Relaxed point defects in HgIn4Te3 (P2/c)

Each is one defect in a periodic cell, named by the atoms that it adds and removes. Nearby atoms may have rearranged, and its site needn't be the most stable one. Unless it was free, the lattice is the bulk crystal's, which may come from another functional.

One Hg vacancy (Hg5In24Te18), relaxed in r2SCAN+rVV10:
47
Lattice="-2.4554 -8.7285 7.0545 7.596 -8.7285 0.0075 2.6852 0 14.1165" pbc="T T T"
Te 3.204 -5.433 1.751
In 6.947 -7.643 1.854
In 0.65 -5.511 3.508
In 0.706 -1.061 3.503
In 4.432 -7.609 3.619
Hg 5.803 -9.85 5.281
Te 2.032 -7.546 5.272
Te 1.97 -3.231 5.268
Te 5.852 -14.364 5.408
In 7.043 -12.04 7.011
In 7.002 -7.652 7.004
In 3.301 -14.206 7.087
In 3.292 -9.728 7.056
In 3.339 -5.447 7.073
Te 0.626 -9.741 8.656
Te 4.561 -11.955 8.789
Te 8.366 -9.87 8.811
Hg 4.57 -7.592 8.802
Te 0.785 -5.456 8.773
In 5.837 -14.194 10.482
In 2.002 -11.815 10.5
In 2.061 -7.701 10.499
In 5.816 -5.476 10.518
In 2.011 -3.391 10.461
In 5.799 -9.73 10.561
Te 3.372 -14.091 12.316
Te 7.18 -11.947 12.344
Hg 3.323 -9.827 12.314
Te -0.471 -7.557 12.322
Te 7.139 -7.589 12.341
Te 3.337 -5.45 12.319
Hg 3.326 -1.151 12.294
In 4.627 -11.924 14.091
In 8.507 -9.76 14.118
In 0.88 -9.717 14.1
In 4.586 -7.732 14.111
In 0.852 -5.474 14.124
In 4.569 -3.253 14.074
Te 5.922 -14.179 15.867
Te 2.119 -11.931 15.872
Te 5.984 -9.872 15.9
Hg 2.122 -7.602 15.865
Te 2.094 -3.288 15.895
In 7.248 -16.414 17.626
In 3.381 -9.736 17.665
In 7.293 -12.106 17.81
Te 4.673 -12.011 19.42
